Relaxed structures from a DFT study of these cases:
- a 2-atom Ta cluster on bare GaN(10-10)
- a single Ta adatom on bare GaN(10-10)
- a 3-atom Ta cluster on bare GaN(10-10)
- a 4-atom Ta cluster on bare GaN(10-10)
- a 5-atom Ta cluster on bare GaN(10-10)
- a 6-atom Ta cluster on bare GaN(10-10)

They can include metastable forms and reference structures, such as a clean host or a free molecule. Learned potentials proposed many of the starting structures, and made any amorphous part.

A slab (Ga48N48Ta5, net moment 1 μB), relaxed in PBEsol with the first 48 atoms held:
101
Lattice="10.8451 0 0 -4.9375 9.0948 0 0 0 27.6" pbc="T T F"
N 8.517 0.959 2
N 0.464 2.475 2
N 3.256 3.991 2
N 6.048 5.507 2
N -2.005 7.022 2
N 0.787 8.538 2
Ga 1.319 0.9 2.248
Ga 4.111 2.416 2.248
Ga 6.903 3.932 2.248
Ga -1.15 5.448 2.248
Ga 1.642 6.964 2.248
Ga 4.434 8.479 2.248
Ga 6.825 0.746 2.797
Ga -1.228 2.262 2.797
Ga 1.564 3.778 2.797
Ga 4.356 5.293 2.797
Ga -3.697 6.809 2.797
Ga -0.904 8.325 2.797
N 3.105 0.939 2.882
N 5.898 2.455 2.882
N -2.156 3.97 2.882
N 0.637 5.486 2.882
N 3.429 7.002 2.882
N -4.624 8.518 2.882
N 7.118 0.207 4.729
N -0.935 1.723 4.729
N 1.857 3.238 4.729
N 4.649 4.754 4.729
N -3.404 6.27 4.729
N -0.612 7.786 4.729
Ga -0.011 0.02 4.779
Ga 2.781 1.536 4.779
Ga 5.573 3.052 4.779
Ga -2.48 4.567 4.779
Ga 0.312 6.083 4.779
Ga 3.105 7.599 4.779
N 1.699 0.199 5.649
Ga 8.215 1.514 5.622
N 4.491 1.715 5.649
Ga 0.162 3.03 5.622
N 7.284 3.231 5.649
Ga 2.955 4.546 5.622
N -0.77 4.747 5.649
Ga 5.747 6.062 5.622
N 2.023 6.263 5.649
Ga -2.306 7.578 5.622
N 4.815 7.778 5.649
Ga 0.486 9.093 5.622
Ga 1.406 0.794 7.48
N 8.51 0.973 7.481
Ga 4.205 2.287 7.522
N 0.456 2.488 7.481
Ga 6.961 3.787 7.481
N 3.248 3.995 7.511
Ga -1.06 5.321 7.481
N 6.042 5.499 7.467
Ga 1.699 6.814 7.522
N -1.995 7.024 7.467
Ga 4.476 8.349 7.481
N 0.788 8.547 7.511
N -2.161 3.981 8.349
Ga -3.728 6.866 8.318
N -4.642 8.551 8.301
Ga 6.843 0.782 8.428
N 3.104 0.961 8.4
Ga -1.23 2.266 8.437
Ga 1.524 3.782 8.428
Ga 4.367 5.315 8.409
N 3.411 7.015 8.4
Ga -0.929 8.328 8.409
N 5.912 2.5 8.467
N 0.591 5.498 8.467
Ga -2.541 4.679 10.052
N -3.44 6.336 10.129
Ga -4.931 9.084 10.129
N -0.908 1.673 10.217
N 7.153 0.2 10.3
Ga 2.875 1.554 10.266
N 1.844 3.205 10.3
N 4.701 4.743 10.303
Ga 3.038 7.53 10.266
N -0.631 7.736 10.303
Ga 5.624 3.026 10.376
Ga 0.307 6.027 10.376
Ga 5.367 0.104 10.905
Ga 2.897 4.651 10.905
N 1.702 0.234 11.023
N 4.784 7.795 11.023
N 4.534 1.709 11.179
Ga 5.801 6.07 11.249
N 2.005 6.224 11.179
Ga -2.343 7.536 11.249
N 7.339 3.434 11.298
N -0.97 4.811 11.297
Ga 8.468 1.184 11.489
Ga 0.302 2.639 11.489
Ta -2.048 3.772 12.449
Ta 1.366 0.101 13.002
Ta 5.078 8.004 13.002
Ta -3.506 6.457 13.447
Ta -4.283 7.889 15.269

A slab (Ga48N48Ta5, net moment 1 μB), relaxed in rev-vdW-DF2 with the first 48 atoms held:
101
Lattice="10.8451 0 0 -4.9375 9.0948 0 0 0 27.6" pbc="T T F"
N 8.517 0.959 2
N 0.464 2.475 2
N 3.256 3.991 2
N 6.048 5.507 2
N -2.005 7.022 2
N 0.787 8.538 2
Ga 1.319 0.9 2.248
Ga 4.111 2.416 2.248
Ga 6.903 3.932 2.248
Ga -1.15 5.448 2.248
Ga 1.642 6.964 2.248
Ga 4.434 8.479 2.248
Ga 6.825 0.746 2.797
Ga -1.228 2.262 2.797
Ga 1.564 3.778 2.797
Ga 4.356 5.293 2.797
Ga -3.697 6.809 2.797
Ga -0.904 8.325 2.797
N 3.105 0.939 2.882
N 5.898 2.455 2.882
N -2.156 3.97 2.882
N 0.637 5.486 2.882
N 3.429 7.002 2.882
N -4.624 8.518 2.882
N 7.118 0.207 4.729
N -0.935 1.723 4.729
N 1.857 3.238 4.729
N 4.649 4.754 4.729
N -3.404 6.27 4.729
N -0.612 7.786 4.729
Ga -0.011 0.02 4.779
Ga 2.781 1.536 4.779
Ga 5.573 3.052 4.779
Ga -2.48 4.567 4.779
Ga 0.312 6.083 4.779
Ga 3.105 7.599 4.779
N 1.699 0.199 5.649
Ga 8.215 1.514 5.622
N 4.491 1.715 5.649
Ga 0.162 3.03 5.622
N 7.284 3.231 5.649
Ga 2.955 4.546 5.622
N -0.77 4.747 5.649
Ga 5.747 6.062 5.622
N 2.023 6.263 5.649
Ga -2.306 7.578 5.622
N 4.815 7.778 5.649
Ga 0.486 9.093 5.622
Ga 1.408 0.791 7.497
N 8.511 0.974 7.497
Ga 4.206 2.283 7.54
N 0.455 2.488 7.497
Ga 6.962 3.782 7.499
N 3.248 3.995 7.525
Ga -1.057 5.317 7.5
N 6.042 5.5 7.481
Ga 1.702 6.811 7.54
N -1.996 7.024 7.481
Ga 4.478 8.345 7.497
N 0.788 8.547 7.525
N -4.642 8.55 8.335
N 3.104 0.959 8.437
N -2.16 3.978 8.382
Ga 4.37 5.309 8.442
Ga -3.724 6.86 8.357
N 3.412 7.014 8.437
Ga -0.925 8.322 8.442
Ga 6.844 0.777 8.461
Ga -1.227 2.259 8.479
N 5.911 2.499 8.504
Ga 1.527 3.778 8.461
N 0.592 5.499 8.504
Ga -2.533 4.666 10.099
N -3.437 6.331 10.18
Ga -4.932 9.085 10.17
N 7.151 0.199 10.344
Ga 2.873 1.547 10.316
N -0.913 1.682 10.278
N 1.845 3.206 10.344
Ga 3.046 7.528 10.316
Ga 5.623 3.02 10.43
N 4.703 4.744 10.35
Ga 0.311 6.024 10.43
N -0.633 7.735 10.351
Ga 5.37 0.095 10.991
Ga 2.903 4.643 10.991
N 1.694 0.231 11.096
N 4.791 7.8 11.096
N 4.528 1.709 11.258
Ga 5.809 6.06 11.327
N 2.008 6.229 11.258
Ga -2.339 7.524 11.327
N 7.34 3.432 11.368
N -0.969 4.81 11.368
Ga 8.456 1.178 11.572
Ga 0.314 2.645 11.571
Ta -2.057 3.789 12.535
Ta 1.369 0.112 13.088
Ta 5.068 8.008 13.088
Ta -3.503 6.453 13.552
Ta -4.29 7.902 15.378

A slab (Ga48N48Ta6), relaxed in r2SCAN+rVV10 with the first 48 atoms held:
102
Lattice="10.8451 0 0 -4.9375 9.0948 0 0 0 27.6" pbc="T T F"
N 8.517 0.959 2
N 0.464 2.475 2
N 3.256 3.991 2
N 6.048 5.507 2
N -2.005 7.022 2
N 0.787 8.538 2
Ga 1.319 0.9 2.248
Ga 4.111 2.416 2.248
Ga 6.903 3.932 2.248
Ga -1.15 5.448 2.248
Ga 1.642 6.964 2.248
Ga 4.434 8.479 2.248
Ga 6.825 0.746 2.797
Ga -1.228 2.262 2.797
Ga 1.564 3.778 2.797
Ga 4.356 5.293 2.797
Ga -3.697 6.809 2.797
Ga -0.904 8.325 2.797
N 3.105 0.939 2.882
N 5.898 2.455 2.882
N -2.156 3.97 2.882
N 0.637 5.486 2.882
N 3.429 7.002 2.882
N -4.624 8.518 2.882
N 7.118 0.207 4.729
N -0.935 1.723 4.729
N 1.857 3.238 4.729
N 4.649 4.754 4.729
N -3.404 6.27 4.729
N -0.612 7.786 4.729
Ga -0.011 0.02 4.779
Ga 2.781 1.536 4.779
Ga 5.573 3.052 4.779
Ga -2.48 4.567 4.779
Ga 0.312 6.083 4.779
Ga 3.105 7.599 4.779
N 1.699 0.199 5.649
Ga 8.215 1.514 5.622
N 4.491 1.715 5.649
Ga 0.162 3.03 5.622
N 7.284 3.231 5.649
Ga 2.955 4.546 5.622
N -0.77 4.747 5.649
Ga 5.747 6.062 5.622
N 2.023 6.263 5.649
Ga -2.306 7.578 5.622
N 4.815 7.778 5.649
Ga 0.486 9.093 5.622
Ga 1.405 0.772 7.503
N 8.496 1 7.5
Ga 4.191 2.286 7.471
N 0.463 2.472 7.487
Ga 6.968 3.804 7.457
N 3.254 3.99 7.481
Ga -1.084 5.318 7.47
N 6.04 5.513 7.467
Ga 1.701 6.813 7.508
N -2.007 7.036 7.492
Ga 4.486 8.391 7.479
N 0.803 8.54 7.493
Ga 7.088 6.871 8.349
N 3.156 0.926 8.385
Ga -1.233 2.301 8.427
N 5.888 2.492 8.385
N 8.643 4.021 8.379
N 0.612 5.445 8.376
Ga 4.324 5.358 8.371
N 3.413 7.052 8.356
Ga -0.846 8.295 8.446
N 6.184 8.569 8.384
Ga 6.823 0.751 8.479
Ga 1.569 3.744 8.457
Ga 5.515 3.295 10.085
Ga -2.589 4.798 10.105
Ga -0.001 0 10.246
Ga 2.939 1.54 10.188
N 9.919 1.677 10.231
N 4.612 4.945 10.227
Ga 0.231 5.759 10.245
N 7.327 6.418 10.238
Ga 3.146 7.504 10.213
N 7.086 0.07 10.278
N 1.978 3.216 10.283
N -0.62 7.572 10.303
Ga -2.376 7.77 10.919
N 1.728 0.33 11.111
N 7.217 3.316 11.119
N 1.897 6.277 11.11
N 4.64 1.913 11.188
N -0.984 4.627 11.178
N 4.785 7.823 11.238
Ga 2.942 4.622 11.298
Ga 5.733 6.087 11.51
Ta 9.23 2.826 11.583
Ga 0.817 7.913 11.675
Ta 6.55 1.282 11.79
Ga 1.169 2.387 12.027
Ga 4.215 8.953 12.68
Ta 4.281 2.742 12.94
Ta 6.646 3.88 13.089
Ta 8.396 1.89 13.983
Ta 6.001 1.446 14.352

A slab (Ga48N48Ta6, net moment 2 μB), relaxed in r2SCAN+rVV10 with the first 48 atoms held:
102
Lattice="10.8451 0 0 -4.9375 9.0948 0 0 0 27.6" pbc="T T F"
N 8.517 0.959 2
N 0.464 2.475 2
N 3.256 3.991 2
N 6.048 5.507 2
N -2.005 7.022 2
N 0.787 8.538 2
Ga 1.319 0.9 2.248
Ga 4.111 2.416 2.248
Ga 6.903 3.932 2.248
Ga -1.15 5.448 2.248
Ga 1.642 6.964 2.248
Ga 4.434 8.479 2.248
Ga 6.825 0.746 2.797
Ga -1.228 2.262 2.797
Ga 1.564 3.778 2.797
Ga 4.356 5.293 2.797
Ga -3.697 6.809 2.797
Ga -0.904 8.325 2.797
N 3.105 0.939 2.882
N 5.898 2.455 2.882
N -2.156 3.97 2.882
N 0.637 5.486 2.882
N 3.429 7.002 2.882
N -4.624 8.518 2.882
N 7.118 0.207 4.729
N -0.935 1.723 4.729
N 1.857 3.238 4.729
N 4.649 4.754 4.729
N -3.404 6.27 4.729
N -0.612 7.786 4.729
Ga -0.011 0.02 4.779
Ga 2.781 1.536 4.779
Ga 5.573 3.052 4.779
Ga -2.48 4.567 4.779
Ga 0.312 6.083 4.779
Ga 3.105 7.599 4.779
N 1.699 0.199 5.649
Ga 8.215 1.514 5.622
N 4.491 1.715 5.649
Ga 0.162 3.03 5.622
N 7.284 3.231 5.649
Ga 2.955 4.546 5.622
N -0.77 4.747 5.649
Ga 5.747 6.062 5.622
N 2.023 6.263 5.649
Ga -2.306 7.578 5.622
N 4.815 7.778 5.649
Ga 0.486 9.093 5.622
Ga 1.374 0.765 7.48
N 8.511 0.961 7.5
Ga 4.184 2.29 7.481
N 0.467 2.483 7.478
Ga 6.978 3.804 7.477
N 3.245 3.992 7.482
Ga -1.074 5.316 7.487
N 6.041 5.518 7.492
Ga 1.724 6.843 7.487
N -2 7.026 7.472
Ga 4.5 8.339 7.518
N 0.778 8.541 7.475
N 3.084 0.957 8.35
Ga 6.793 0.744 8.401
Ga -1.21 2.281 8.396
N 5.892 2.477 8.366
Ga 1.551 3.796 8.425
N -2.159 3.988 8.377
Ga 4.312 5.316 8.391
N 0.643 5.509 8.364
Ga -3.686 6.847 8.381
N 3.394 7.03 8.441
Ga -0.918 8.345 8.404
N -4.631 8.546 8.412
Ga 2.739 1.539 10.144
Ga 5.642 3.107 10.19
Ga 8.312 4.514 10.213
N 4.629 4.753 10.247
Ga 0.365 6.082 10.171
N -3.374 6.259 10.243
N -0.595 7.762 10.205
N 7.091 0.158 10.286
N -0.899 1.688 10.267
N 1.833 3.236 10.255
Ga 5.883 9.047 10.294
Ga 3.129 7.558 10.354
Ga 8.151 1.606 10.879
N 4.515 1.711 10.918
Ga 5.689 6.178 10.883
N -0.778 4.759 11.008
N 1.749 0.18 11.119
N 7.292 3.211 11.118
N 4.825 7.759 11.174
N 1.984 6.249 11.279
Ga -2.167 7.387 11.325
Ga 0.467 9.004 11.317
Ga 0.258 2.872 11.394
Ga 2.986 4.416 11.435
Ta 4.185 2.128 12.743
Ta -0.868 4.872 12.895
Ta 2.206 0.423 12.99
Ta 1.022 6.669 13.039
Ta -1.622 7.15 13.972
Ta -0.096 9.002 13.991

A slab (Ga48N48Ta6), relaxed in r2SCAN+rVV10 with the first 48 atoms held:
102
Lattice="10.8451 0 0 -4.9375 9.0948 0 0 0 27.6" pbc="T T F"
N 8.517 0.959 2
N 0.464 2.475 2
N 3.256 3.991 2
N 6.048 5.507 2
N -2.005 7.022 2
N 0.787 8.538 2
Ga 1.319 0.9 2.248
Ga 4.111 2.416 2.248
Ga 6.903 3.932 2.248
Ga -1.15 5.448 2.248
Ga 1.642 6.964 2.248
Ga 4.434 8.479 2.248
Ga 6.825 0.746 2.797
Ga -1.228 2.262 2.797
Ga 1.564 3.778 2.797
Ga 4.356 5.293 2.797
Ga -3.697 6.809 2.797
Ga -0.904 8.325 2.797
N 3.105 0.939 2.882
N 5.898 2.455 2.882
N -2.156 3.97 2.882
N 0.637 5.486 2.882
N 3.429 7.002 2.882
N -4.624 8.518 2.882
N 7.118 0.207 4.729
N -0.935 1.723 4.729
N 1.857 3.238 4.729
N 4.649 4.754 4.729
N -3.404 6.27 4.729
N -0.612 7.786 4.729
Ga -0.011 0.02 4.779
Ga 2.781 1.536 4.779
Ga 5.573 3.052 4.779
Ga -2.48 4.567 4.779
Ga 0.312 6.083 4.779
Ga 3.105 7.599 4.779
N 1.699 0.199 5.649
Ga 8.215 1.514 5.622
N 4.491 1.715 5.649
Ga 0.162 3.03 5.622
N 7.284 3.231 5.649
Ga 2.955 4.546 5.622
N -0.77 4.747 5.649
Ga 5.747 6.062 5.622
N 2.023 6.263 5.649
Ga -2.306 7.578 5.622
N 4.815 7.778 5.649
Ga 0.486 9.093 5.622
Ga 1.391 0.767 7.496
N 8.515 0.966 7.498
Ga 4.183 2.283 7.496
N 0.462 2.475 7.465
Ga 6.967 3.791 7.5
N 3.257 3.992 7.465
Ga -1.093 5.314 7.478
N 6.043 5.512 7.498
Ga 1.723 6.843 7.478
N -2.004 7.029 7.475
Ga 4.518 8.349 7.501
N 0.781 8.541 7.475
N 0.626 5.505 8.339
Ga 6.789 0.758 8.392
N 3.093 0.961 8.393
Ga -1.211 2.287 8.393
N 5.871 2.474 8.418
Ga 1.556 3.793 8.373
N -2.167 3.989 8.392
Ga 4.325 5.293 8.393
Ga -3.687 6.846 8.392
N 3.419 7.022 8.392
Ga -0.919 8.353 8.409
N -4.626 8.551 8.418
Ga 0.306 6.095 10.128
Ga 2.812 1.478 10.241
N 1.876 3.203 10.153
Ga 8.298 4.521 10.24
Ga 3.181 7.63 10.24
N -0.613 7.789 10.218
N 7.114 0.19 10.257
N -0.88 1.704 10.276
Ga 5.616 3.001 10.308
N 4.635 4.697 10.276
N -3.388 6.264 10.257
Ga 5.916 9.052 10.308
Ga 8.171 1.627 10.878
Ga 5.676 6.16 10.878
N -0.756 4.7 11.007
N 2.055 6.226 11.007
N 1.727 0.154 11.212
N 4.514 1.667 11.212
N 7.298 3.211 11.155
N 4.824 7.756 11.155
Ga 0.28 2.944 11.28
Ga 2.963 4.401 11.28
Ga -2.201 7.458 11.393
Ga 0.529 8.94 11.393
Ta -0.739 5.35 12.803
Ta 1.501 6.566 12.803
Ta 1.637 1.032 13.052
Ta 3.828 2.222 13.053
Ta 1.566 3.774 13.572
Ta 2.426 2.192 15.357

A slab (Ga48N48Ta6, net moment 2 μB), relaxed in r2SCAN+rVV10 with the first 48 atoms held:
102
Lattice="10.8451 0 0 -4.9375 9.0948 0 0 0 27.6" pbc="T T F"
N 8.517 0.959 2
N 0.464 2.475 2
N 3.256 3.991 2
N 6.048 5.507 2
N -2.005 7.022 2
N 0.787 8.538 2
Ga 1.319 0.9 2.248
Ga 4.111 2.416 2.248
Ga 6.903 3.932 2.248
Ga -1.15 5.448 2.248
Ga 1.642 6.964 2.248
Ga 4.434 8.479 2.248
Ga 6.825 0.746 2.797
Ga -1.228 2.262 2.797
Ga 1.564 3.778 2.797
Ga 4.356 5.293 2.797
Ga -3.697 6.809 2.797
Ga -0.904 8.325 2.797
N 3.105 0.939 2.882
N 5.898 2.455 2.882
N -2.156 3.97 2.882
N 0.637 5.486 2.882
N 3.429 7.002 2.882
N -4.624 8.518 2.882
N 7.118 0.207 4.729
N -0.935 1.723 4.729
N 1.857 3.238 4.729
N 4.649 4.754 4.729
N -3.404 6.27 4.729
N -0.612 7.786 4.729
Ga -0.011 0.02 4.779
Ga 2.781 1.536 4.779
Ga 5.573 3.052 4.779
Ga -2.48 4.567 4.779
Ga 0.312 6.083 4.779
Ga 3.105 7.599 4.779
N 1.699 0.199 5.649
Ga 8.215 1.514 5.622
N 4.491 1.715 5.649
Ga 0.162 3.03 5.622
N 7.284 3.231 5.649
Ga 2.955 4.546 5.622
N -0.77 4.747 5.649
Ga 5.747 6.062 5.622
N 2.023 6.263 5.649
Ga -2.306 7.578 5.622
N 4.815 7.778 5.649
Ga 0.486 9.093 5.622
N 6.033 5.499 7.44
Ga 1.397 0.786 7.496
N 8.529 0.963 7.479
Ga 4.18 2.272 7.508
N 0.469 2.492 7.506
Ga 6.965 3.794 7.49
N 3.243 3.978 7.47
Ga -1.061 5.313 7.495
Ga 1.715 6.824 7.505
N -2.009 7.022 7.469
Ga 4.506 8.345 7.494
N 0.796 8.548 7.484
Ga 7.098 6.83 8.323
Ga -0.926 8.357 8.344
Ga 6.851 0.773 8.405
Ga 9.605 2.263 8.4
N 5.894 2.462 8.385
Ga 1.589 3.797 8.436
N -2.151 3.976 8.381
Ga 4.33 5.313 8.364
N 0.624 5.491 8.428
N 3.421 7.036 8.387
N -4.633 8.565 8.402
N 3.068 0.969 8.455
N 4.624 4.703 10.128
N 7.389 6.2 10.102
Ga 0.027 0.037 10.248
Ga 5.51 3.003 10.239
Ga 8.354 4.534 10.189
N -0.578 7.752 10.182
N 7.189 0.203 10.268
N -0.938 1.734 10.299
Ga 0.43 6.086 10.304
Ga 3.098 7.531 10.269
Ga 2.808 1.522 10.375
N 1.879 3.245 10.376
Ga 5.4 0.097 10.868
Ga 0.09 3.177 10.944
Ga -2.297 7.449 10.963
N 7.253 3.238 11.091
N 4.879 7.761 11.076
N 4.514 1.668 11.157
Ga 5.779 5.853 11.182
N 2.057 6.274 11.175
N 1.708 0.108 11.272
N -0.808 4.83 11.269
Ga 3.063 4.662 11.373
Ga 8.25 1.42 11.497
Ta 7.162 3.896 12.947
Ta -1.804 5.723 12.935
Ta 5.033 7.747 13.017
Ta -3.253 8.45 13.157
Ta 4.835 5.118 13.581
Ta 6.874 6.232 14.426

A slab (Ga48N48Ta6, net moment 1 μB), relaxed in r2SCAN+rVV10 with the first 48 atoms held:
102
Lattice="10.8451 0 0 -4.9375 9.0948 0 0 0 27.6" pbc="T T F"
N 8.517 0.959 2
N 0.464 2.475 2
N 3.256 3.991 2
N 6.048 5.507 2
N -2.005 7.022 2
N 0.787 8.538 2
Ga 1.319 0.9 2.248
Ga 4.111 2.416 2.248
Ga 6.903 3.932 2.248
Ga -1.15 5.448 2.248
Ga 1.642 6.964 2.248
Ga 4.434 8.479 2.248
Ga 6.825 0.746 2.797
Ga -1.228 2.262 2.797
Ga 1.564 3.778 2.797
Ga 4.356 5.293 2.797
Ga -3.697 6.809 2.797
Ga -0.904 8.325 2.797
N 3.105 0.939 2.882
N 5.898 2.455 2.882
N -2.156 3.97 2.882
N 0.637 5.486 2.882
N 3.429 7.002 2.882
N -4.624 8.518 2.882
N 7.118 0.207 4.729
N -0.935 1.723 4.729
N 1.857 3.238 4.729
N 4.649 4.754 4.729
N -3.404 6.27 4.729
N -0.612 7.786 4.729
Ga -0.011 0.02 4.779
Ga 2.781 1.536 4.779
Ga 5.573 3.052 4.779
Ga -2.48 4.567 4.779
Ga 0.312 6.083 4.779
Ga 3.105 7.599 4.779
N 1.699 0.199 5.649
Ga 8.215 1.514 5.622
N 4.491 1.715 5.649
Ga 0.162 3.03 5.622
N 7.284 3.231 5.649
Ga 2.955 4.546 5.622
N -0.77 4.747 5.649
Ga 5.747 6.062 5.622
N 2.023 6.263 5.649
Ga -2.306 7.578 5.622
N 4.815 7.778 5.649
Ga 0.486 9.093 5.622
Ga 1.407 0.773 7.503
N 8.495 0.999 7.5
Ga 4.191 2.286 7.472
N 0.462 2.47 7.479
Ga 6.966 3.803 7.458
N 3.256 3.99 7.479
Ga -1.085 5.32 7.468
N 6.04 5.513 7.471
Ga 1.701 6.813 7.505
N -2.007 7.037 7.493
Ga 4.488 8.39 7.48
N 0.804 8.54 7.493
Ga 7.088 6.873 8.349
N 3.157 0.927 8.389
Ga -1.231 2.301 8.422
N 5.888 2.491 8.388
Ga 1.565 3.743 8.446
N 8.643 4.02 8.376
N 0.611 5.448 8.372
Ga 4.322 5.355 8.374
N 3.414 7.049 8.355
Ga -0.847 8.298 8.446
N 6.188 8.571 8.386
Ga 6.823 0.749 8.479
Ga 5.511 3.293 10.091
Ga -2.592 4.8 10.098
Ga 0.008 0.007 10.249
Ga 2.942 1.542 10.195
N 9.931 1.68 10.223
N 4.605 4.94 10.238
Ga 0.231 5.769 10.239
N 7.33 6.42 10.239
Ga 3.148 7.493 10.211
N 7.092 0.062 10.281
N 1.974 3.216 10.261
N -0.617 7.582 10.305
Ga -2.373 7.777 10.92
N 1.732 0.336 11.128
N 7.221 3.314 11.121
N 1.897 6.27 11.109
N 4.642 1.919 11.2
N -0.987 4.64 11.171
N 4.788 7.82 11.225
Ga 2.923 4.602 11.293
Ga 5.728 6.087 11.51
Ta 9.242 2.836 11.566
Ga 0.821 7.911 11.685
Ta 6.562 1.291 11.771
Ga 1.19 2.435 12.034
Ga 4.218 8.945 12.665
Ta 4.316 2.738 12.971
Ta 6.67 3.89 13.088
Ta 8.449 1.883 13.97
Ta 6.043 1.457 14.339

A slab (Ga48N48Ta6, net moment 2 μB), relaxed in PBEsol with the first 48 atoms held:
102
Lattice="10.8451 0 0 -4.9375 9.0948 0 0 0 27.6" pbc="T T F"
N 8.517 0.959 2
N 0.464 2.475 2
N 3.256 3.991 2
N 6.048 5.507 2
N -2.005 7.022 2
N 0.787 8.538 2
Ga 1.319 0.9 2.248
Ga 4.111 2.416 2.248
Ga 6.903 3.932 2.248
Ga -1.15 5.448 2.248
Ga 1.642 6.964 2.248
Ga 4.434 8.479 2.248
Ga 6.825 0.746 2.797
Ga -1.228 2.262 2.797
Ga 1.564 3.778 2.797
Ga 4.356 5.293 2.797
Ga -3.697 6.809 2.797
Ga -0.904 8.325 2.797
N 3.105 0.939 2.882
N 5.898 2.455 2.882
N -2.156 3.97 2.882
N 0.637 5.486 2.882
N 3.429 7.002 2.882
N -4.624 8.518 2.882
N 7.118 0.207 4.729
N -0.935 1.723 4.729
N 1.857 3.238 4.729
N 4.649 4.754 4.729
N -3.404 6.27 4.729
N -0.612 7.786 4.729
Ga -0.011 0.02 4.779
Ga 2.781 1.536 4.779
Ga 5.573 3.052 4.779
Ga -2.48 4.567 4.779
Ga 0.312 6.083 4.779
Ga 3.105 7.599 4.779
N 1.699 0.199 5.649
Ga 8.215 1.514 5.622
N 4.491 1.715 5.649
Ga 0.162 3.03 5.622
N 7.284 3.231 5.649
Ga 2.955 4.546 5.622
N -0.77 4.747 5.649
Ga 5.747 6.062 5.622
N 2.023 6.263 5.649
Ga -2.306 7.578 5.622
N 4.815 7.778 5.649
Ga 0.486 9.093 5.622
Ga 1.374 0.765 7.484
N 8.511 0.961 7.504
Ga 4.183 2.29 7.486
N 0.467 2.484 7.483
Ga 6.978 3.804 7.481
N 3.245 3.992 7.486
Ga -1.073 5.315 7.491
N 6.04 5.519 7.498
Ga 1.726 6.845 7.489
N -2 7.025 7.476
Ga 4.501 8.338 7.522
N 0.777 8.543 7.479
Ga 6.794 0.746 8.409
N 3.082 0.958 8.361
Ga -1.21 2.279 8.407
N 5.891 2.479 8.374
Ga 1.552 3.795 8.434
N -2.16 3.986 8.38
Ga 4.312 5.316 8.4
N 0.646 5.51 8.367
Ga -3.686 6.846 8.391
N 3.393 7.031 8.45
Ga -0.92 8.346 8.409
N -4.631 8.546 8.422
Ga 2.738 1.534 10.164
Ga 5.642 3.111 10.203
Ga 8.31 4.509 10.22
Ga 0.362 6.083 10.177
N -0.6 7.762 10.212
N 7.09 0.157 10.295
N -0.895 1.686 10.281
N 1.836 3.236 10.269
N 4.619 4.753 10.265
N -3.371 6.259 10.257
Ga 5.881 9.043 10.307
Ga 3.131 7.561 10.361
Ga 8.151 1.61 10.886
N 4.525 1.7 10.919
Ga 5.686 6.179 10.892
N -0.777 4.757 10.998
N 1.746 0.174 11.148
N 7.29 3.213 11.139
N 4.822 7.76 11.195
N 1.971 6.268 11.299
Ga 0.468 8.992 11.323
Ga 0.268 2.862 11.424
Ga -2.155 7.368 11.353
Ga 2.972 4.421 11.457
Ta 4.186 2.116 12.737
Ta -0.855 4.89 12.882
Ta 2.234 0.404 13.003
Ta 1.018 6.667 13.049
Ta -1.589 7.143 13.993
Ta -0.071 9.005 13.99

A slab (Ga48N48Ta6, net moment 2 μB), relaxed in rev-vdW-DF2 with the first 48 atoms held:
102
Lattice="10.8451 0 0 -4.9375 9.0948 0 0 0 27.6" pbc="T T F"
N 8.517 0.959 2
N 0.464 2.475 2
N 3.256 3.991 2
N 6.048 5.507 2
N -2.005 7.022 2
N 0.787 8.538 2
Ga 1.319 0.9 2.248
Ga 4.111 2.416 2.248
Ga 6.903 3.932 2.248
Ga -1.15 5.448 2.248
Ga 1.642 6.964 2.248
Ga 4.434 8.479 2.248
Ga 6.825 0.746 2.797
Ga -1.228 2.262 2.797
Ga 1.564 3.778 2.797
Ga 4.356 5.293 2.797
Ga -3.697 6.809 2.797
Ga -0.904 8.325 2.797
N 3.105 0.939 2.882
N 5.898 2.455 2.882
N -2.156 3.97 2.882
N 0.637 5.486 2.882
N 3.429 7.002 2.882
N -4.624 8.518 2.882
N 7.118 0.207 4.729
N -0.935 1.723 4.729
N 1.857 3.238 4.729
N 4.649 4.754 4.729
N -3.404 6.27 4.729
N -0.612 7.786 4.729
Ga -0.011 0.02 4.779
Ga 2.781 1.536 4.779
Ga 5.573 3.052 4.779
Ga -2.48 4.567 4.779
Ga 0.312 6.083 4.779
Ga 3.105 7.599 4.779
N 1.699 0.199 5.649
Ga 8.215 1.514 5.622
N 4.491 1.715 5.649
Ga 0.162 3.03 5.622
N 7.284 3.231 5.649
Ga 2.955 4.546 5.622
N -0.77 4.747 5.649
Ga 5.747 6.062 5.622
N 2.023 6.263 5.649
Ga -2.306 7.578 5.622
N 4.815 7.778 5.649
Ga 0.486 9.093 5.622
Ga 1.376 0.761 7.502
N 8.511 0.961 7.518
Ga 4.186 2.287 7.502
N 0.468 2.484 7.498
Ga 6.979 3.8 7.498
N 3.244 3.993 7.501
Ga -1.071 5.311 7.507
N 6.04 5.519 7.512
Ga 1.728 6.84 7.508
N -2 7.026 7.491
Ga 4.504 8.335 7.543
N 0.776 8.543 7.495
Ga 6.797 0.741 8.442
N 3.084 0.956 8.392
Ga -1.207 2.273 8.44
N 5.891 2.478 8.41
N -2.16 3.985 8.415
Ga 4.316 5.312 8.434
N 0.645 5.509 8.402
Ga -3.684 6.84 8.425
Ga -0.917 8.339 8.447
Ga 1.555 3.789 8.474
N 3.393 7.031 8.488
N -4.629 8.546 8.461
Ga 2.745 1.531 10.204
Ga 0.362 6.077 10.222
N 7.088 0.157 10.343
N -0.895 1.686 10.325
Ga 5.641 3.105 10.252
N 1.838 3.237 10.324
Ga 8.317 4.505 10.267
N 4.617 4.753 10.309
N -3.369 6.261 10.305
N -0.602 7.764 10.269
Ga 3.131 7.558 10.416
Ga 5.887 9.039 10.362
Ga 8.155 1.603 10.968
N 4.516 1.708 11.003
Ga 5.691 6.169 10.977
N -0.776 4.759 11.078
N 1.752 0.191 11.228
N 7.288 3.218 11.21
N 4.822 7.762 11.275
N 1.955 6.275 11.373
Ga -2.155 7.363 11.43
Ga 0.474 8.985 11.398
Ga 0.275 2.841 11.507
Ga 2.981 4.419 11.536
Ta 4.203 2.122 12.839
Ta -0.871 4.879 12.972
Ta 2.227 0.417 13.098
Ta 1.034 6.644 13.154
Ta -1.599 7.139 14.099
Ta -0.051 8.998 14.096
